Relaxed surfaces of MnFe3Ga2 (C2/c)

Miller indices refer to the conventional cell with roughly a = 10.4 Å, b = 8.2 Å, c = 8.8 Å, beta = 125.9°. A slab's termination, or an adsorbate's site, needn't be the most stable one. Unless it was free, the lattice is the bulk crystal's, which may come from another functional.

A (10-1) slab (36 Fe, 24 Ga and 12 Mn atoms, net moment 128.7 μB), relaxed in r2SCAN:
72
Lattice="8.205 0 0 0 8.8024 0 0 0 24.91" pbc="T T F"
Ga 7.08 4.235 7.017
Ga 5.228 8.636 7.017
Ga 3.178 4.385 7.114
Ga 0.925 8.787 7.114
Fe 7.1 1.382 7.174
Fe 5.207 5.783 7.174
Fe 3.138 1.161 7.329
Fe 5.064 2.689 7.346
Mn 1.072 2.813 7.257
Fe 0.965 5.563 7.329
Fe 7.244 7.09 7.346
Mn 3.03 7.214 7.257
Fe 5.08 1.337 9.329
Ga 3.06 2.83 9.278
Ga 7.198 2.8 9.271
Mn 5.135 4.307 9.281
Fe 7.227 5.738 9.329
Ga 1.043 7.231 9.278
Ga 5.109 7.201 9.271
Mn 7.173 8.708 9.281
Fe 1.079 1.305 9.427
Fe 1.02 4.296 9.376
Fe 3.024 5.707 9.427
Fe 3.083 8.697 9.376
Ga 7.217 1.335 11.412
Fe 5.089 2.696 11.373
Fe 1.074 2.78 11.351
Fe 3.105 4.147 11.407
Mn 7.166 4.181 11.431
Ga 5.091 5.736 11.412
Fe 7.219 7.097 11.373
Fe 3.028 7.182 11.351
Fe 0.997 8.548 11.407
Mn 5.142 8.582 11.431
Ga 3.041 1.291 11.454
Ga 1.062 5.692 11.454
Mn 1.039 1.259 13.479
Fe 5.1 1.293 13.503
Fe 3.116 2.744 13.537
Ga 0.988 4.105 13.498
Ga 5.164 4.149 13.456
Mn 3.063 5.66 13.479
Fe 7.208 5.694 13.503
Fe 0.986 7.145 13.537
Ga 3.114 8.506 13.498
Ga 7.143 8.55 13.456
Fe 7.131 2.659 13.559
Fe 5.177 7.061 13.559
Fe 7.185 1.144 15.534
Fe 7.126 4.134 15.483
Fe 5.122 5.545 15.534
Fe 5.181 8.536 15.483
Mn 3.07 1.133 15.629
Ga 1.007 2.64 15.639
Ga 5.145 2.61 15.632
Fe 3.125 4.103 15.581
Mn 1.032 5.534 15.629
Ga 3.096 7.041 15.639
Ga 7.162 7.012 15.632
Fe 0.978 8.504 15.581
Fe 3.141 2.751 17.564
Fe 5.067 4.279 17.581
Fe 0.961 7.153 17.564
Fe 7.241 8.68 17.581
Mn 7.133 2.627 17.653
Fe 1.105 4.058 17.736
Mn 5.175 7.028 17.653
Fe 2.998 8.459 17.736
Ga 5.027 1.054 17.796
Ga 7.28 5.456 17.796
Ga 1.125 1.205 17.893
Ga 2.977 5.606 17.893

A (31-1) slab (48 Fe, 32 Ga and 16 Mn atoms, net moment 170.7 μB), relaxed in r2SCAN with the first 36 atoms held:
96
Lattice="8.2128 0 0 2.0535 11.8413 0 0 0 26.4214" pbc="T T F"
Ga 6.123 1.139 10.989
Ga 2.078 1.177 10.983
Fe 8.17 2.538 11.336
Fe 4.14 2.583 11.383
Fe 6.159 3.914 11.46
Mn 2.044 4.003 11.485
Ga 4.169 5.437 11.787
Ga 8.135 5.453 11.796
Mn 2.047 6.888 12.099
Fe 6.146 6.976 12.123
Fe 8.164 8.307 12.201
Fe 4.134 8.352 12.247
Ga 2.013 9.713 12.601
Ga 6.181 9.751 12.594
Fe 8.227 11.26 12.797
Mn 4.081 11.237 12.86
Fe 4.158 0.793 13.041
Fe 8.138 0.816 13.081
Ga 2.049 2.203 13.343
Ga 6.141 2.291 13.341
Fe 4.033 3.701 13.642
Fe 8.265 3.678 13.603
Mn 6.163 5.098 13.823
Fe 2.017 5.075 13.886
Ga 4.062 6.584 14.089
Ga 8.23 6.622 14.083
Fe 6.109 7.983 14.437
Fe 2.079 8.028 14.483
Fe 4.098 9.359 14.56
Mn 8.197 9.448 14.585
Ga 2.108 10.882 14.888
Ga 6.075 10.898 14.896
Mn 6.146 0.491 15.199
Fe 2.031 0.58 15.223
Fe 4.05 1.911 15.301
Fe 8.233 1.956 15.347
Ga 8.212 3.324 7.199
Ga 4.079 3.418 7.153
Fe 6.199 4.709 7.498
Fe 1.983 4.777 7.537
Mn 4.11 6.188 7.656
Ga 1.991 7.621 7.728
Ga 6.182 7.645 7.715
Fe 8.169 6.158 7.794
Fe 4.055 8.944 8.368
Fe 8.24 8.993 8.351
Fe 2.055 10.374 8.428
Mn 6.127 10.478 8.381
Ga 1.954 0.033 8.581
Ga 8.284 11.795 8.574
Mn 4.121 1.468 8.914
Fe 8.162 1.506 8.96
Fe 1.989 2.862 9.038
Fe 6.19 2.955 9.169
Ga 4.048 4.286 9.528
Ga 8.246 4.31 9.551
Fe 2.05 5.844 9.684
Mn 6.14 5.814 9.739
Fe 4.035 7.222 10.021
Fe 8.257 7.216 9.982
Ga 6.155 8.587 10.207
Ga 2.037 8.653 10.234
Fe 4.158 10.083 10.501
Fe 8.147 10.099 10.567
Mn 2.059 11.51 10.73
Fe 6.131 11.507 10.775
Ga 2.068 3.411 15.703
Ga 6.117 3.361 15.696
Fe 4.119 4.843 15.905
Mn 8.186 4.825 15.956
Fe 2.102 6.227 16.117
Fe 6.093 6.238 16.192
Ga 4.096 7.745 16.465
Ga 8.212 7.663 16.451
Fe 1.988 9.105 16.681
Fe 6.218 9.101 16.656
Mn 4.122 10.542 16.972
Fe 8.188 10.505 16.978
Fe 2.014 1.551 17.338
Ga 8.163 0.265 17.353
Ga 4.16 0.32 17.455
Fe 6.223 1.671 17.479
Fe 8.291 2.956 17.692
Mn 4.075 3.034 17.767
Ga 6.263 4.404 18.133
Ga 1.975 4.541 18.135
Mn 4.146 5.86 18.294
Fe 8.188 5.926 18.26
Fe 1.994 7.324 18.319
Fe 6.227 7.386 18.325
Ga 8.252 8.738 18.933
Fe 2.142 10.089 18.858
Ga 4.086 8.565 18.987
Mn 6.083 10.126 19.022
Fe 8.332 11.585 19.064
Fe 3.895 11.835 19.142

A (311) slab (60 Fe, 40 Ga and 20 Mn atoms, net moment 220.3 μB), relaxed in r2SCAN:
120
Lattice="12.018 0 0 5.8273 11.8249 0 0 0 25.1162" pbc="T T F"
Fe 12.775 4.145 7.298
Ga 8.155 5.245 7.381
Fe 3.78 6.874 7.632
Fe 11.367 8.268 7.74
Ga 6.575 9.766 7.72
Fe 8.33 2.61 7.806
Ga 3.409 4.063 7.825
Mn 14.041 11.497 7.902
Mn 3.611 1.366 8.033
Fe 10.969 5.669 8.134
Fe 6.432 7.206 8.147
Ga 13.914 8.559 8.165
Ga 11.01 2.579 8.283
Mn 9.354 10.072 8.298
Fe 6.316 3.991 8.374
Ga 9.128 7.32 8.503
Mn 16.89 11.67 8.497
Ga 6.238 1.198 8.597
Fe 13.797 5.839 8.608
Fe 4.697 8.785 8.905
Fe 1.639 2.738 8.989
Fe 12.15 10.197 9.211
Ga 7.518 11.739 9.164
Fe 9.341 4.191 9.297
Ga 4.776 5.636 9.462
Fe 9.259 1.338 9.581
Fe 12.214 7.291 9.643
Fe 4.708 2.919 9.781
Fe 7.559 8.773 9.784
Ga 12.105 4.361 10.008
Mn 7.497 5.847 10.05
Ga 14.984 10.255 9.958
Fe 10.403 11.765 9.977
Fe 12.082 1.502 10.33
Mn 15.023 7.417 10.295
Ga 7.418 2.865 10.38
Ga 10.333 8.798 10.391
Fe 5.832 10.351 10.526
Mn 2.837 4.475 10.621
Fe 7.421 0.108 10.683
Mn 10.28 6.029 10.79
Ga 2.835 1.539 10.854
Ga 5.735 7.536 10.966
Fe 13.152 8.982 11.125
Fe 10.36 3.013 11.164
Fe 8.69 10.506 11.19
Fe 5.724 4.528 11.425
Ga 10.354 0.139 11.528
Fe 5.684 1.593 11.567
Ga 13.167 6.128 11.63
Fe 8.517 7.618 11.711
Fe 16.177 9.197 11.896
Ga 11.468 10.605 11.926
Fe 13.17 3.1 11.963
Ga 8.51 4.533 12.039
Mn 1.123 0.22 12.222
Fe 4.021 6.143 12.264
Mn 8.562 1.736 12.425
Fe 11.444 7.787 12.403
Ga 3.946 3.145 12.56
Ga 6.894 9.29 12.556
Fe 11.415 4.648 12.713
Mn 14.296 10.699 12.692
Mn 3.89 0.39 12.895
Fe 6.819 6.292 12.852
Ga 14.348 7.903 13.077
Ga 11.39 1.83 13.19
Fe 6.681 3.238 13.22
Fe 9.688 9.336 13.153
Fe 14.341 4.817 13.405
Ga 9.691 6.307 13.486
Fe 17.175 10.842 13.549
Ga 6.677 0.471 13.589
Fe 5.117 7.907 13.691
Fe 2.15 1.929 13.926
Fe 9.706 3.454 13.991
Fe 12.498 9.422 13.952
Ga 5.105 4.9 14.151
Mn 12.579 6.406 14.327
Ga 8.006 10.896 14.262
Fe 9.61 0.502 14.433
Mn 8.003 7.961 14.495
Fe 5.008 2.085 14.59
Ga 12.525 3.637 14.725
Ga 15.44 9.57 14.736
Mn 7.836 5.018 14.821
Fe 10.776 10.933 14.786
Fe 0.437 0.671 15.139
Mn 3.343 6.588 15.066
Ga 10.753 8.074 15.108
Ga 7.874 2.18 15.158
Fe 3.281 3.663 15.332
Fe 6.132 9.517 15.335
Fe 10.645 5.145 15.473
Fe 13.599 11.097 15.535
Ga 6.065 6.799 15.654
Fe 13.518 8.245 15.819
Fe 10.708 2.238 15.905
Ga 3.323 0.697 15.952
Fe 9.202 9.698 16.128
Fe 6.144 3.65 16.211
Fe 9.061 6.596 16.508
Ga 16.62 11.237 16.519
Mn 5.968 0.766 16.619
Ga 13.73 5.115 16.613
Fe 4.524 8.444 16.742
Mn 1.486 2.364 16.818
Ga 11.848 9.856 16.834
Ga 8.945 3.877 16.951
Fe 4.409 5.229 16.969
Fe 11.889 6.767 16.982
Mn 7.229 11.069 17.083
Mn 8.817 0.938 17.214
Ga 7.431 8.372 17.291
Fe 14.528 9.825 17.31
Ga 4.265 2.669 17.396
Fe 11.491 4.168 17.376
Fe 7.06 5.561 17.484
Ga 14.703 7.19 17.735
Fe 10.083 8.29 17.818
